Relaxed point defects in SrAl8Ni7 (R-3m)

Each is one defect in a periodic cell, named by the atoms that it adds and removes. Nearby atoms may have rearranged, and its site needn't be the most stable one. Unless it was free, the lattice is the bulk crystal's, which may come from another functional.

One interstitial He atom (Al24HeNi21Sr3), relaxed in r2SCAN with the lattice free:
49
Lattice="0 7.0083 -0.0111 0 2.3615 -16.0966 -6.095 -19.8822 16.1243" pbc="T T T"
Al -2.006 1.155 -10.57
Ni -2.013 -1.185 -9.734
Al -2.009 -3.524 -8.904
Ni -2.005 1.151 -8.084
Al -2.012 -1.192 -7.259
Ni -2.004 -3.534 -6.417
Al -2.01 1.14 -5.595
Ni -4.042 -4.702 -4.8
Ni -2.011 -1.202 -4.806
Al -4.042 -7.032 -3.887
Al -2.004 -3.539 -3.898
Ni -4.042 -9.377 -3.219
Ni -2.008 1.138 -3.148
Al -4.042 -4.693 -2.381
Al -2.025 -1.207 -2.386
He -4.042 -9.39 -0.283
Sr -4.042 -6.971 -0.01
Sr -1.95 -3.575 -0.018
Sr -0.039 -0.071 -0.023
Al -6.074 -12.886 2.329
Al -2.009 -5.877 2.318
Al -4.042 -9.382 2.45
Ni -6.069 -15.226 3.084
Ni -4.042 -11.713 3.074
Ni -2.015 -1.209 3.062
Al -6.078 -17.562 3.875
Al -4.042 -7.041 3.856
Al -2.006 -3.546 3.853
Ni -6.074 -12.887 4.738
Ni -2.01 -5.879 4.727
Ni -4.042 -9.382 4.808
Al -6.078 -15.223 5.549
Al -4.042 -11.726 5.54
Ni -6.071 -17.563 6.385
Ni -4.042 -7.053 6.367
Al -6.075 -12.894 7.203
Al -4.042 -9.389 7.228
Ni -6.079 -15.227 8.035
Ni -4.042 -11.734 8.023
Al -4.042 -7.06 8.844
Al -6.072 -17.57 8.86
Ni -6.079 -12.904 9.69
Ni -4.042 -9.391 9.698
Al -6.074 -15.238 10.524
Al -4.042 -11.736 10.487
Ni -6.073 -17.58 11.313
Al -6.08 -12.909 12.21
Ni -6.076 -15.24 12.97
Al -6.059 -17.585 13.733
